Relaxed crystal structures

Ba2CuSi (R3m), relaxed in r2SCAN+rVV10:
{"group": "R3m", "cell": {"a": 4.355, "c": 26.363}, "sites": [["Ba", "3a", 0, 0, 0], ["Ba", "3a", 0, 0, 0.1627], ["Cu", "3a", 0, 0, 0.4147], ["Si", "3a", 0, 0, 0.7482]]}

Ba2NbSi2 (Ibam), relaxed in r2SCAN+rVV10:
{"group": "Ibam", "cell": {"a": 7.256, "b": 13.526, "c": 6.539}, "sites": [["Nb", "4a", 0, 0, 0.25], ["Si", "8j", 0.1946, 0.1013, 0], ["Ba", "8j", 0.169, 0.3506, 0]]}

Ba2ZrSi2 (Ibam), relaxed in r2SCAN+rVV10:
{"group": "Ibam", "cell": {"a": 7.374, "b": 13.451, "c": 6.828}, "sites": [["Zr", "4a", 0, 0, 0.25], ["Si", "8j", 0.2018, 0.1041, 0], ["Ba", "8j", 0.1575, 0.3502, 0]]}

Li3Ba4ZrSi4 (P-42m), relaxed in r2SCAN+rVV10:
{"group": "P-42m", "cell": {"a": 6.693, "c": 7.445}, "sites": [["Zr", "1a", 0, 0, 0], ["Li", "1d", 0.5, 0.5, 0], ["Li", "2e", 0.5, 0, 0], ["Si", "4n", 0.2407, 0.2407, 0.1918], ["Ba", "4n", 0.259, 0.259, 0.6679]]}

KLi9Ba17Sc9Si18 (Pmm2), relaxed in r2SCAN+rVV10:
{"group": "Pmm2", "cell": {"a": 14.032, "b": 14.018, "c": 7.635}, "sites": [["K", "1a", 0, 0, 0.6547], ["Ba", "2e", 0.3321, 0, 0.659], ["Ba", "2g", 0, 0.3323, 0.6572], ["Ba", "4i", 0.3333, 0.333, 0.6574], ["Ba", "1d", 0.5, 0.5, 0.344], ["Ba", "2f", 0.1662, 0.5, 0.342], ["Ba", "2h", 0.5, 0.1665, 0.3431], ["Ba", "4i", 0.1623, 0.1633, 0.3419], ["Sc", "1b", 0, 0.5, -0.001], ["Sc", "2g", 0, 0.1646, -0.0108], ["Sc", "2f", 0.3331, 0.5, 0.0008], ["Sc", "4i", 0.3333, 0.1672, 0.0014], ["Li", "1c", 0.5, 0, 0.0005], ["Li", "2e", 0.1649, 0, -0.0089], ["Li", "2h", 0.5, 0.3335, 0.0014], ["Li", "4i", 0.1669, 0.3332, 0.0009], ["Si", "1a", 0, 0, 0.1842], ["Si", "2e", 0.3329, 0, 0.1945], ["Si", "2g", 0, 0.3324, 0.1916], ["Si", "4i", 0.3331, 0.3337, 0.196], ["Si", "1d", 0.5, 0.5, 0.8078], ["Si", "2f", 0.1667, 0.5, 0.8058], ["Si", "2h", 0.5, 0.1665, 0.8064], ["Si", "4i", 0.1695, 0.17, 0.8049]]}

LiBa2ScSi2 (P-4m2), relaxed in r2SCAN:
{"group": "P-4m2", "cell": {"a": 4.696, "c": 7.683}, "sites": [["Sc", "1a", 0, 0, 0], ["Li", "1b", 0.5, 0.5, 0], ["Si", "2g", 0, 0.5, 0.1933], ["Ba", "2g", 0, 0.5, 0.66]]}

KLi9Ba17Sc9Ge12Si6 (Pmm2), relaxed in r2SCAN+rVV10:
{"group": "Pmm2", "cell": {"a": 14.055, "b": 14.036, "c": 7.646}, "sites": [["K", "1a", 0, 0, 0.6542], ["Ba", "2e", 0.3325, 0, 0.6583], ["Ba", "2g", 0, 0.3323, 0.6559], ["Ba", "4i", 0.3335, 0.3327, 0.6565], ["Ba", "1d", 0.5, 0.5, 0.3445], ["Ba", "2f", 0.1659, 0.5, 0.3422], ["Ba", "2h", 0.5, 0.166, 0.343], ["Ba", "4i", 0.1622, 0.1631, 0.3419], ["Sc", "1b", 0, 0.5, -0.0013], ["Sc", "2g", 0, 0.1649, -0.0112], ["Sc", "2f", 0.3331, 0.5, 0.0006], ["Sc", "4i", 0.3336, 0.1669, 0.0011], ["Li", "1c", 0.5, 0, 0.0001], ["Li", "2e", 0.1654, 0, -0.0087], ["Li", "2h", 0.5, 0.333, 0.0007], ["Li", "4i", 0.1664, 0.3331, 0.0011], ["Ge", "1a", 0, 0, 0.1849], ["Si", "2e", 0.3328, 0, 0.1939], ["Si", "2g", 0, 0.3324, 0.1908], ["Ge", "4i", 0.3331, 0.3336, 0.197], ["Ge", "1d", 0.5, 0.5, 0.8064], ["Ge", "2f", 0.1668, 0.5, 0.804], ["Si", "2h", 0.5, 0.1664, 0.8064], ["Ge", "4i", 0.1695, 0.1698, 0.803]]}

LiBa2ScSi2 (Ibam), relaxed in r2SCAN+rVV10:
{"group": "Ibam", "cell": {"a": 6.716, "b": 15.048, "c": 6.747}, "sites": [["Sc", "4a", 0, 0, 0.25], ["Li", "4b", 0.5, 0, 0.25], ["Si", "8j", 0.2345, 0.0983, 0], ["Ba", "8j", 0.2202, 0.3296, 0]]}

Li8Ba16Sc8AlSi15 (P1), relaxed in r2SCAN:
{"group": "P1", "cell": {"a": 13.551, "b": 13.616, "c": 8.951, "alpha": 67.66, "beta": 67.66, "gamma": 90}, "sites": [["Sc", "1a", 0, 0.125, 0], ["Sc", "1a", -0.0049, 0.3705, 0.0037], ["Sc", "1a", -0.0048, 0.6304, 0.003], ["Sc", "1a", -0.0001, 0.8767, -0.0003], ["Sc", "1a", 0.5012, 0.1259, -0.0013], ["Sc", "1a", 0.501, 0.376, -0.0008], ["Sc", "1a", 0.5013, 0.6268, -0.0015], ["Sc", "1a", 0.5014, 0.8768, -0.002], ["Li", "1a", 0.2515, 0.1253, -0.0011], ["Li", "1a", 0.2546, 0.37, 0.0035], ["Li", "1a", 0.2544, 0.6307, 0.0033], ["Li", "1a", 0.2513, 0.8771, -0.0012], ["Li", "1a", 0.7496, 0.1241, 0.0001], ["Li", "1a", 0.7488, 0.3759, 0.0007], ["Li", "1a", 0.7489, 0.6266, 0.0002], ["Li", "1a", 0.7497, 0.8773, -0.0005], ["Al", "1a", 0.0685, 0.4499, 0.2052], ["Si", "1a", 0.568, 0.4527, 0.1943], ["Si", "1a", 0.0688, 0.9521, 0.1945], ["Si", "1a", 0.568, 0.9521, 0.1948], ["Si", "1a", 0.3365, 0.201, 0.196], ["Si", "1a", 0.8318, 0.1994, 0.1938], ["Si", "1a", 0.3364, 0.7028, 0.1968], ["Si", "1a", 0.8318, 0.7052, 0.1958], ["Si", "1a", 0.4334, 0.0503, 0.8026], ["Si", "1a", 0.9324, 0.0496, 0.8042], ["Si", "1a", 0.4319, 0.5496, 0.8058], ["Si", "1a", 0.9321, 0.549, 0.8094], ["Si", "1a", 0.1659, 0.2987, 0.809], ["Si", "1a", 0.6663, 0.2999, 0.8045], ["Si", "1a", 0.1658, 0.7999, 0.8053], ["Si", "1a", 0.6668, 0.8003, 0.8028], ["Ba", "1a", 0.4462, 0.3353, 0.6606], ["Ba", "1a", 0.9441, 0.3341, 0.6643], ["Ba", "1a", 0.4454, 0.8367, 0.6592], ["Ba", "1a", 0.9442, 0.8366, 0.6607], ["Ba", "1a", 0.2256, 0.086, 0.6607], ["Ba", "1a", 0.7273, 0.0878, 0.6565], ["Ba", "1a", 0.224, 0.5846, 0.6656], ["Ba", "1a", 0.7274, 0.5853, 0.6594], ["Ba", "1a", 0.057, 0.1607, 0.3403], ["Ba", "1a", 0.5551, 0.1655, 0.3383], ["Ba", "1a", 0.0565, 0.6708, 0.3419], ["Ba", "1a", 0.5544, 0.667, 0.3401], ["Ba", "1a", 0.282, 0.4154, 0.3445], ["Ba", "1a", 0.7719, 0.4165, 0.34], ["Ba", "1a", 0.2764, 0.9158, 0.3393], ["Ba", "1a", 0.7739, 0.9157, 0.3399]]}

KLi8Ba15Sc8Si16 (P1), relaxed in r2SCAN+rVV10:
{"group": "P1", "cell": {"a": 13.452, "b": 13.509, "c": 8.881, "alpha": 67.66, "beta": 67.8, "gamma": 90.01}, "sites": [["Sc", "1a", 0, 0.125, 0], ["Sc", "1a", 0.0001, 0.3754, 0.0001], ["Sc", "1a", 0.0013, 0.6248, -0.0009], ["Sc", "1a", 0.0012, 0.8749, -0.001], ["Sc", "1a", 0.5019, 0.1284, -0.0099], ["Sc", "1a", 0.5023, 0.3775, -0.015], ["Sc", "1a", 0.5034, 0.6275, -0.0081], ["Sc", "1a", 0.503, 0.8753, -0.003], ["Li", "1a", 0.2578, 0.1337, -0.0122], ["Li", "1a", 0.2573, 0.374, -0.0122], ["Li", "1a", 0.2528, 0.6256, -0.0032], ["Li", "1a", 0.2528, 0.8744, -0.0028], ["Li", "1a", 0.7505, 0.1265, -0.0019], ["Li", "1a", 0.7521, 0.3755, -0.0054], ["Li", "1a", 0.7523, 0.6263, -0.0048], ["Li", "1a", 0.7508, 0.8746, -0.0015], ["Si", "1a", 0.0721, 0.4518, 0.1918], ["Si", "1a", 0.5736, 0.454, 0.1783], ["Si", "1a", 0.0711, 0.9519, 0.1925], ["Si", "1a", 0.5701, 0.9537, 0.1906], ["Si", "1a", 0.3364, 0.2013, 0.1961], ["Si", "1a", 0.8334, 0.2013, 0.1954], ["Si", "1a", 0.3361, 0.7012, 0.1934], ["Si", "1a", 0.8346, 0.7011, 0.194], ["Si", "1a", 0.4321, 0.0452, 0.8037], ["Si", "1a", 0.9327, 0.0484, 0.8032], ["Si", "1a", 0.4325, 0.554, 0.7988], ["Si", "1a", 0.9332, 0.5501, 0.802], ["Si", "1a", 0.1623, 0.2997, 0.8014], ["Si", "1a", 0.6717, 0.2989, 0.8014], ["Si", "1a", 0.1672, 0.7992, 0.8024], ["Si", "1a", 0.6702, 0.8007, 0.7996], ["K", "1a", 0.447, 0.337, 0.6493], ["Ba", "1a", 0.9486, 0.336, 0.6533], ["Ba", "1a", 0.4466, 0.8373, 0.6525], ["Ba", "1a", 0.9478, 0.8367, 0.6549], ["Ba", "1a", 0.2274, 0.0868, 0.6609], ["Ba", "1a", 0.7283, 0.086, 0.6556], ["Ba", "1a", 0.2279, 0.5835, 0.6572], ["Ba", "1a", 0.729, 0.5862, 0.6551], ["Ba", "1a", 0.0595, 0.1663, 0.3376], ["Ba", "1a", 0.5539, 0.1699, 0.3393], ["Ba", "1a", 0.0584, 0.6643, 0.3393], ["Ba", "1a", 0.555, 0.6596, 0.341], ["Ba", "1a", 0.282, 0.4144, 0.3376], ["Ba", "1a", 0.7695, 0.414, 0.3423], ["Ba", "1a", 0.2774, 0.9172, 0.3361], ["Ba", "1a", 0.7737, 0.9154, 0.3392]]}
